Relaxed structures from a DFT study of N on Si's site at the Frank partial of interstitial type in Si (Fd-3m)

They can include metastable forms and reference structures, such as a clean host or a free molecule. Learned potentials proposed many of the starting structures, and made any amorphous part.

The defect in the dipole's cell (NSi623, net moment 1 μB), relaxed in r2SCAN:
624
Lattice="20.0514 -20.3168 -0.0005 20.2121 20.3168 -0.0013 0 0 15.3992" pbc="T T T"
Si 25.357 -12.384 0.02
Si 18.634 -9.774 0.016
Si 14.108 -9.16 0.003
Si 20.886 -9.018 0.038
Si 14.134 -6.767 0.042
Si 25.563 6.778 0.041
Si 18.802 9.026 0.039
Si 25.589 9.17 0.002
Si 21.053 9.769 0.018
Si 14.341 12.41 0.022
Si 25.376 -10.038 0.058
Si 27.662 -9.503 0.102
Si 27.665 -7.116 0.117
Si 20.918 -6.664 0.078
Si 29.932 -6.524 0.129
Si 23.199 -5.972 0.098
Si 16.367 -5.895 0.066
Si 23.245 -3.595 0.138
Si 16.384 -3.515 0.118
Si 11.804 -2.809 0.12
Si 18.661 -2.735 0.128
Si 21.036 2.751 0.127
Si 27.903 2.818 0.111
Si 23.313 3.529 0.116
Si 16.451 3.61 0.14
Si 23.329 5.908 0.066
Si 16.495 5.987 0.1
Si 9.774 6.568 0.132
Si 18.774 6.674 0.079
Si 12.039 7.152 0.119
Si 12.038 9.536 0.102
Si 14.323 10.065 0.059
Si 29.954 -4.116 0.168
Si 25.534 -2.885 0.165
Si 18.712 -0.363 0.192
Si 20.988 0.379 0.191
Si 14.165 2.901 0.168
Si 9.755 4.17 0.177
Si 25.54 -0.468 0.271
Si 14.176 0.479 0.281
Si 11.915 -0.291 0.427
Si 27.803 0.311 0.41
Si 8.304 -1.339 1.476
Si 33.67 1.14 1.493
Si 31.388 1.356 1.482
Si 6.017 -1.138 1.6
Si 19.683 -19.146 1.722
Si 35.852 -1.943 1.732
Si 33.743 -1.111 1.666
Si 5.947 1.124 1.658
Si 3.836 1.956 1.743
Si 37.726 1.981 1.696
Si 22.092 18.35 1.731
Si 19.943 19.16 1.749
Si 17.539 -15.999 1.829
Si 19.739 -15.209 1.848
Si 13.081 -13.246 1.845
Si 6.399 -4.775 1.84
Si 8.515 -3.638 1.841
Si 31.179 3.646 1.849
Si 33.312 4.729 1.801
Si 22.137 16.007 1.833
Si 24.114 -16.061 1.869
Si 26.439 -13.247 1.944
Si 19.741 -12.877 1.895
Si 15.251 -12.243 1.881
Si 21.978 -12.146 1.918
Si 15.265 -9.88 1.92
Si 10.806 -9.577 1.892
Si 17.493 -9.022 1.944
Si 10.866 -7.199 1.889
Si 33.336 -4.705 1.888
Si 35.634 -4.241 1.872
Si 6.359 4.743 1.898
Si 28.84 7.189 1.878
Si 22.202 9.029 1.946
Si 28.897 9.569 1.883
Si 24.433 9.881 1.925
Si 17.707 12.17 1.911
Si 24.445 12.239 1.887
Si 19.947 12.882 1.897
Si 26.63 13.214 1.866
Si 13.253 13.28 1.939
Si 19.943 15.212 1.853
Si 28.74 -10.43 2.03
Si 22.004 -9.81 1.96
Si 24.281 -9.18 1.985
Si 31.003 -7.476 2.038
Si 24.307 -6.816 2.02
Si 17.516 -6.658 1.986
Si 26.589 -6.194 2.047
Si 12.979 -6.026 1.971
Si 19.779 -5.883 2.006
Si 12.973 -3.591 2.035
Si 19.814 -3.518 2.048
Si 24.472 2.744 2.045
Si 19.884 3.532 2.048
Si 26.731 3.601 2.028
Si 19.917 5.896 2.007
Si 26.721 6.034 1.967
Si 13.106 6.215 2.048
Si 22.18 6.667 1.987
Si 15.387 6.834 2.022
Si 8.691 7.505 2.041
Si 15.411 9.198 1.986
Si 17.685 9.831 1.957
Si 10.955 10.458 2.03
Si 26.629 -3.788 2.081
Si 28.907 -3.136 2.135
Si 22.102 -2.788 2.066
Si 15.231 -2.731 2.05
Si 22.134 -0.411 2.119
Si 17.573 0.427 2.124
Si 17.596 2.804 2.068
Si 10.789 3.161 2.138
Si 13.068 3.807 2.084
Si 15.307 -0.335 2.178
Si 24.404 0.35 2.169
Si 28.821 -0.701 2.423
Si 10.873 0.722 2.429
Si 8.819 -0.064 3.339
Si 30.87 0.078 3.341
Si 5.038 -1.931 3.545
Si 34.633 1.933 3.504
Si 32.541 -1.58 3.583
Si 2.883 -1.159 3.646
Si 36.782 1.164 3.639
Si 7.137 1.597 3.583
Si 20.708 -18.345 3.663
Si 36.846 -1.146 3.66
Si 2.806 1.154 3.653
Si 34.502 4.219 3.743
Si 18.932 18.352 3.677
Si 20.815 -16.004 3.771
Si 23.035 -15.266 3.795
Si 16.453 -15.228 3.762
Si 23.068 -12.951 3.84
Si 16.417 -12.907 3.806
Si 18.632 -12.101 3.824
Si 11.959 -10.254 3.808
Si 14.11 -9.169 3.85
Si 9.718 -6.549 3.806
Si 5.191 -4.222 3.755
Si 9.738 -4.157 3.79
Si 32.252 -3.866 3.818
Si 7.439 3.882 3.821
Si 29.951 4.162 3.792
Si 29.982 6.546 3.8
Si 32.122 7.691 3.782
Si 27.752 10.231 3.813
Si 21.06 12.11 3.826
Si 27.801 12.598 3.794
Si 23.274 12.916 3.807
Si 16.619 12.962 3.841
Si 23.234 15.238 3.764
Si 16.652 15.274 3.798
Si 18.868 16.01 3.774
Si 25.349 -12.391 3.869
Si 25.368 -10.047 3.908
Si 18.641 -9.759 3.867
Si 20.891 -9.01 3.888
Si 14.135 -6.774 3.89
Si 20.92 -6.659 3.928
Si 23.2 -5.97 3.949
Si 16.367 -5.898 3.916
Si 23.332 5.907 3.915
Si 18.774 6.676 3.927
Si 25.566 6.777 3.89
Si 18.8 9.029 3.886
Si 25.59 9.169 3.852
Si 21.053 9.769 3.867
Si 14.32 10.068 3.907
Si 14.337 12.413 3.867
Si 27.654 -9.514 3.952
Si 27.654 -7.131 3.968
Si 29.918 -6.547 3.98
Si 29.939 -4.15 4.024
Si 23.245 -3.594 3.988
Si 16.385 -3.517 3.967
Si 25.532 -2.884 4.016
Si 11.804 -2.811 3.971
Si 18.662 -2.736 3.977
Si 18.715 -0.364 4.04
Si 20.993 0.379 4.039
Si 21.038 2.751 3.976
Si 27.889 2.82 3.968
Si 14.165 2.901 4.018
Si 23.316 3.528 3.964
Si 16.451 3.611 3.99
Si 9.752 4.169 4.027
Si 16.494 5.988 3.951
Si 9.772 6.567 3.982
Si 12.037 7.151 3.969
Si 12.036 9.535 3.952
Si 25.522 -0.464 4.129
Si 14.175 0.479 4.13
Si 11.915 -0.292 4.277
Si 27.78 0.309 4.275
Si 8.298 -1.34 5.323
Si 31.381 1.348 5.331
Si 6.01 -1.138 5.448
Si 33.745 -1.105 5.51
Si 5.918 1.124 5.506
Si 33.666 1.156 5.461
Si 19.718 -19.147 5.601
Si 35.849 -1.947 5.586
Si 3.797 1.952 5.591
Si 37.781 1.985 5.579
Si 22.089 18.348 5.58
Si 19.941 19.159 5.598
Si 24.104 -16.066 5.718
Si 17.547 -15.992 5.684
Si 19.744 -15.204 5.703
Si 13.072 -13.219 5.717
Si 19.743 -12.872 5.747
Si 15.251 -12.233 5.736
Si 10.817 -9.597 5.741
Si 10.87 -7.214 5.737
Si 6.396 -4.777 5.689
Si 33.335 -4.728 5.747
Si 35.63 -4.246 5.718
Si 8.511 -3.637 5.689
Si 31.178 3.644 5.69
Si 6.351 4.74 5.747
Si 33.298 4.77 5.683
Si 28.837 7.202 5.738
Si 28.896 9.576 5.741
Si 24.443 12.24 5.736
Si 19.947 12.882 5.747
Si 26.63 13.21 5.716
Si 19.945 15.213 5.703
Si 22.139 16.006 5.684
Si 26.433 -13.251 5.794
Si 21.979 -12.145 5.769
Si 15.264 -9.875 5.775
Si 22.005 -9.808 5.81
Si 24.281 -9.18 5.835
Si 17.494 -9.019 5.796
Si 17.516 -6.656 5.838
Si 12.981 -6.033 5.821
Si 26.72 6.036 5.82
Si 22.181 6.667 5.836
Si 22.202 9.029 5.795
Si 15.409 9.203 5.836
Si 17.687 9.823 5.811
Si 24.433 9.881 5.774
Si 17.711 12.157 5.769
Si 13.253 13.265 5.795
Si 28.736 -10.435 5.881
Si 31 -7.484 5.89
Si 24.306 -6.816 5.871
Si 26.587 -6.197 5.897
Si 19.779 -5.881 5.857
Si 26.626 -3.789 5.933
Si 12.974 -3.595 5.885
Si 19.814 -3.517 5.899
Si 22.102 -2.787 5.917
Si 15.231 -2.733 5.899
Si 24.466 2.745 5.898
Si 17.597 2.803 5.917
Si 19.884 3.534 5.898
Si 26.722 3.603 5.883
Si 13.069 3.807 5.933
Si 19.916 5.9 5.856
Si 13.105 6.216 5.897
Si 15.385 6.838 5.872
Si 8.687 7.501 5.891
Si 10.952 10.452 5.881
Si 28.904 -3.144 5.985
Si 22.129 -0.41 5.974
Si 15.307 -0.337 6.026
Si 17.573 0.426 5.973
Si 24.395 0.352 6.028
Si 10.79 3.161 5.987
Si 28.817 -0.709 6.278
Si 10.875 0.721 6.277
Si 8.819 -0.062 7.181
Si 30.867 0.073 7.196
Si 5.035 -1.93 7.395
Si 32.544 -1.58 7.429
Si 7.137 1.598 7.417
Si 2.879 -1.159 7.497
Si 36.851 -1.144 7.507
Si 2.799 1.154 7.526
Si 36.78 1.166 7.497
Si 34.627 1.929 7.474
Si 18.935 18.352 7.528
Si 20.7 -18.346 7.552
Si 20.814 -16.004 7.626
Si 23.035 -15.266 7.647
Si 16.453 -15.227 7.616
Si 9.719 -6.55 7.65
Si 5.19 -4.221 7.605
Si 9.739 -4.158 7.635
Si 29.953 4.16 7.636
Si 34.501 4.222 7.605
Si 27.801 12.597 7.647
Si 23.233 15.239 7.617
Si 16.652 15.274 7.644
Si 18.868 16.011 7.623
Si 23.068 -12.951 7.692
Si 16.418 -12.906 7.658
Si 25.349 -12.39 7.721
Si 18.632 -12.1 7.677
Si 11.959 -10.254 7.675
Si 18.642 -9.759 7.718
Si 14.11 -9.169 7.706
Si 20.892 -9.009 7.739
Si 14.135 -6.774 7.744
Si 32.256 -3.865 7.671
Si 7.438 3.882 7.667
Si 29.984 6.545 7.655
Si 25.565 6.778 7.741
Si 32.122 7.691 7.659
Si 18.8 9.029 7.742
Si 25.59 9.17 7.702
Si 21.053 9.769 7.717
Si 27.752 10.231 7.67
Si 21.059 12.11 7.676
Si 14.337 12.416 7.726
Si 23.274 12.916 7.658
Si 16.619 12.962 7.692
Si 25.369 -10.046 7.758
Si 27.655 -9.513 7.803
Si 27.655 -7.129 7.819
Si 20.921 -6.658 7.779
Si 29.92 -6.545 7.831
Si 23.201 -5.968 7.8
Si 16.367 -5.898 7.767
Si 23.247 -3.592 7.84
Si 16.384 -3.517 7.818
Si 11.804 -2.812 7.819
Si 18.661 -2.737 7.828
Si 21.036 2.752 7.827
Si 27.891 2.82 7.817
Si 23.313 3.529 7.817
Si 16.451 3.611 7.839
Si 23.33 5.908 7.766
Si 16.494 5.988 7.799
Si 9.772 6.566 7.832
Si 18.774 6.677 7.78
Si 12.037 7.15 7.819
Si 12.036 9.534 7.803
Si 14.32 10.07 7.762
Si 29.943 -4.146 7.876
Si 25.534 -2.879 7.868
Si 18.711 -0.364 7.891
Si 20.985 0.379 7.89
Si 14.165 2.901 7.867
Si 9.752 4.168 7.876
Si 25.528 -0.46 7.984
Si 14.176 0.479 7.979
Si 11.916 -0.293 8.125
Si 27.792 0.312 8.133
Si 8.303 -1.339 9.169
Si 31.391 1.345 9.182
Si 6.016 -1.138 9.295
Si 35.861 -1.944 9.435
Si 33.754 -1.115 9.352
Si 5.945 1.124 9.351
Si 33.663 1.139 9.438
Si 3.834 1.956 9.434
Si 22.089 18.351 9.432
Si 19.668 -19.145 9.483
Si 17.538 -15.995 9.54
Si 6.399 -4.774 9.538
Si 8.515 -3.637 9.536
Si 37.708 1.982 9.466
Si 31.179 3.636 9.533
Si 22.135 16.008 9.536
Si 19.939 19.161 9.451
Si 24.113 -16.061 9.567
Si 19.74 -15.208 9.557
Si 13.082 -13.244 9.589
Si 26.438 -13.247 9.644
Si 19.741 -12.876 9.599
Si 15.251 -12.241 9.592
Si 21.979 -12.144 9.62
Si 15.265 -9.879 9.629
Si 10.807 -9.578 9.591
Si 17.493 -9.022 9.647
Si 10.866 -7.2 9.586
Si 33.337 -4.7 9.61
Si 35.636 -4.241 9.565
Si 6.358 4.743 9.596
Si 33.309 4.733 9.558
Si 28.84 7.187 9.596
Si 22.202 9.029 9.645
Si 28.898 9.568 9.597
Si 24.433 9.881 9.624
Si 17.706 12.171 9.627
Si 24.444 12.239 9.585
Si 19.947 12.883 9.597
Si 26.629 13.214 9.565
Si 19.942 15.213 9.554
Si 28.74 -10.43 9.731
Si 22.006 -9.807 9.661
Si 24.284 -9.176 9.685
Si 31.004 -7.479 9.74
Si 24.312 -6.81 9.721
Si 17.516 -6.657 9.689
Si 26.595 -6.186 9.747
Si 12.979 -6.027 9.67
Si 19.778 -5.882 9.707
Si 12.973 -3.591 9.735
Si 19.813 -3.518 9.749
Si 15.23 -2.731 9.749
Si 24.467 2.745 9.749
Si 19.883 3.533 9.748
Si 26.724 3.604 9.732
Si 19.916 5.897 9.707
Si 26.719 6.035 9.67
Si 13.106 6.215 9.747
Si 22.18 6.667 9.687
Si 15.387 6.835 9.721
Si 8.691 7.505 9.742
Si 15.41 9.199 9.686
Si 17.685 9.832 9.665
Si 10.956 10.456 9.731
Si 13.252 13.284 9.653
Si 26.637 -3.774 9.783
Si 28.922 -3.124 9.838
Si 22.101 -2.787 9.767
Si 22.124 -0.411 9.823
Si 17.572 0.427 9.824
Si 17.595 2.804 9.767
Si 10.79 3.16 9.836
Si 13.069 3.807 9.783
Si 15.306 -0.335 9.877
Si 24.388 0.353 9.875
Si 10.876 0.721 10.126
Si 28.853 -0.679 10.153
Si 8.823 -0.066 11.033
Si 30.933 0.122 11.091
Si 5.044 -1.932 11.243
Si 32.598 -1.522 11.31
Si 2.89 -1.161 11.344
Si 7.145 1.597 11.273
Si 20.752 -18.343 11.375
Si 36.87 -1.152 11.357
Si 36.721 1.148 11.413
Si 2.839 1.153 11.357
Si 18.952 18.345 11.384
Si 20.829 -16.001 11.472
Si 16.431 -15.278 11.479
Si 23.046 -15.26 11.495
Si 16.401 -12.941 11.512
Si 23.075 -12.945 11.54
Si 18.62 -12.12 11.528
Si 11.951 -10.235 11.516
Si 9.717 -6.545 11.501
Si 5.194 -4.222 11.454
Si 9.738 -4.154 11.486
Si 7.441 3.883 11.518
Si 29.978 4.12 11.501
Si 34.472 4.125 11.503
Si 29.988 6.52 11.516
Si 32.104 7.716 11.494
Si 27.749 10.236 11.517
Si 21.061 12.109 11.525
Si 27.8 12.602 11.495
Si 23.276 12.914 11.506
Si 23.237 15.237 11.463
Si 16.639 15.308 11.513
Si 18.867 16.007 11.477
Si 25.356 -12.384 11.57
Si 25.376 -10.038 11.608
Si 18.635 -9.772 11.568
Si 14.107 -9.162 11.553
Si 20.887 -9.016 11.589
Si 14.134 -6.768 11.592
Si 20.918 -6.663 11.628
Si 23.2 -5.969 11.649
Si 16.367 -5.896 11.617
Si 32.28 -3.818 11.55
Si 34.501 1.79 11.582
Si 23.329 5.908 11.616
Si 16.494 5.987 11.649
Si 18.774 6.674 11.628
Si 25.563 6.778 11.591
Si 18.801 9.026 11.589
Si 25.589 9.17 11.552
Si 21.053 9.769 11.567
Si 14.323 10.067 11.609
Si 14.34 12.412 11.571
Si 16.615 12.986 11.553
Si 27.662 -9.502 11.652
Si 27.667 -7.115 11.668
Si 29.934 -6.528 11.678
Si 29.963 -4.122 11.726
Si 23.246 -3.593 11.688
Si 16.384 -3.515 11.667
Si 25.533 -2.878 11.716
Si 11.804 -2.809 11.669
Si 18.661 -2.736 11.677
Si 18.712 -0.363 11.742
Si 20.987 0.379 11.741
Si 21.036 2.751 11.677
Si 27.892 2.827 11.669
Si 14.165 2.901 11.717
Si 23.313 3.529 11.667
Si 16.451 3.61 11.689
Si 9.755 4.169 11.726
Si 9.774 6.568 11.681
Si 12.039 7.152 11.669
Si 12.038 9.536 11.653
Si 25.518 -0.459 11.826
Si 14.176 0.479 11.83
Si 11.917 -0.292 11.976
Si 27.774 0.334 11.967
Si 8.303 -1.339 13.022
Si 6.015 -1.137 13.147
Si 31.779 1.35 13.074
Si 33.758 -0.824 13.214
Si 5.945 1.125 13.204
N 33.693 1.079 13.176
Si 19.766 -19.157 13.301
Si 35.821 -1.842 13.287
Si 3.833 1.957 13.287
Si 37.836 1.967 13.277
Si 22.107 18.341 13.281
Si 19.964 19.153 13.299
Si 24.114 -16.06 13.418
Si 17.569 -16.011 13.383
Si 19.758 -15.204 13.402
Si 13.074 -13.158 13.421
Si 19.747 -12.875 13.446
Si 15.258 -12.219 13.437
Si 10.805 -9.576 13.44
Si 10.867 -7.199 13.436
Si 6.399 -4.775 13.388
Si 33.335 -4.725 13.45
Si 35.597 -4.165 13.418
Si 8.514 -3.636 13.388
Si 31.274 3.633 13.378
Si 6.359 4.743 13.447
Si 33.305 4.845 13.382
Si 28.832 7.198 13.436
Si 28.896 9.576 13.439
Si 24.444 12.24 13.436
Si 19.949 12.88 13.447
Si 26.63 13.214 13.415
Si 19.948 15.21 13.403
Si 22.144 16 13.384
Si 26.44 -13.246 13.494
Si 21.983 -12.142 13.468
Si 15.269 -9.863 13.475
Si 22.009 -9.806 13.51
Si 24.287 -9.173 13.534
Si 17.496 -9.016 13.495
Si 17.518 -6.653 13.537
Si 12.979 -6.025 13.52
Si 26.717 6.035 13.519
Si 22.18 6.667 13.537
Si 22.202 9.029 13.495
Si 15.411 9.199 13.535
Si 17.687 9.826 13.511
Si 24.432 9.881 13.473
Si 17.711 12.163 13.469
Si 13.257 13.265 13.497
Si 28.741 -10.428 13.58
Si 31.004 -7.475 13.589
Si 24.315 -6.808 13.57
Si 26.598 -6.181 13.595
Si 19.779 -5.881 13.556
Si 26.641 -3.77 13.63
Si 12.974 -3.59 13.585
Si 19.814 -3.517 13.598
Si 22.101 -2.787 13.616
Si 15.23 -2.73 13.599
Si 24.467 2.744 13.599
Si 17.595 2.803 13.617
Si 19.883 3.533 13.598
Si 26.723 3.605 13.584
Si 13.069 3.807 13.633
Si 19.916 5.897 13.556
Si 13.106 6.215 13.597
Si 15.387 6.834 13.571
Si 8.692 7.506 13.591
Si 10.955 10.459 13.581
Si 28.922 -3.104 13.675
Si 22.128 -0.411 13.673
Si 15.306 -0.335 13.727
Si 17.572 0.427 13.674
Si 24.394 0.351 13.727
Si 10.79 3.161 13.686
Si 28.864 -0.651 13.931
Si 10.877 0.722 13.976
Si 34.527 1.784 14.822
Si 8.824 -0.066 14.886
Si 30.918 0.141 14.859
Si 5.044 -1.932 15.096
Si 32.572 -1.522 15.104
Si 36.736 1.149 15.125
Si 7.146 1.597 15.125
Si 20.755 -18.343 15.234
Si 2.89 -1.161 15.198
Si 36.877 -1.151 15.215
Si 2.841 1.152 15.217
Si 34.48 4.098 15.232
Si 18.956 18.343 15.225
Si 20.829 -16.001 15.324
Si 16.43 -15.283 15.298
Si 23.046 -15.26 15.346
Si 5.195 -4.223 15.305
Si 9.738 -4.154 15.337
Si 32.27 -3.824 15.344
Si 29.989 4.127 15.318
Si 29.99 6.527 15.337
Si 32.103 7.722 15.349
Si 27.8 12.602 15.344
Si 23.238 15.236 15.317
Si 16.638 15.307 15.331
Si 18.867 16.006 15.321
Si 16.4 -12.945 15.351
Si 23.075 -12.945 15.39
Si 18.619 -12.122 15.373
Si 11.95 -10.231 15.368
Si 9.717 -6.545 15.352
Si 7.441 3.883 15.369
Si 27.748 10.236 15.364
Si 21.061 12.109 15.376
Si 23.276 12.914 15.358
Si 16.615 12.985 15.38
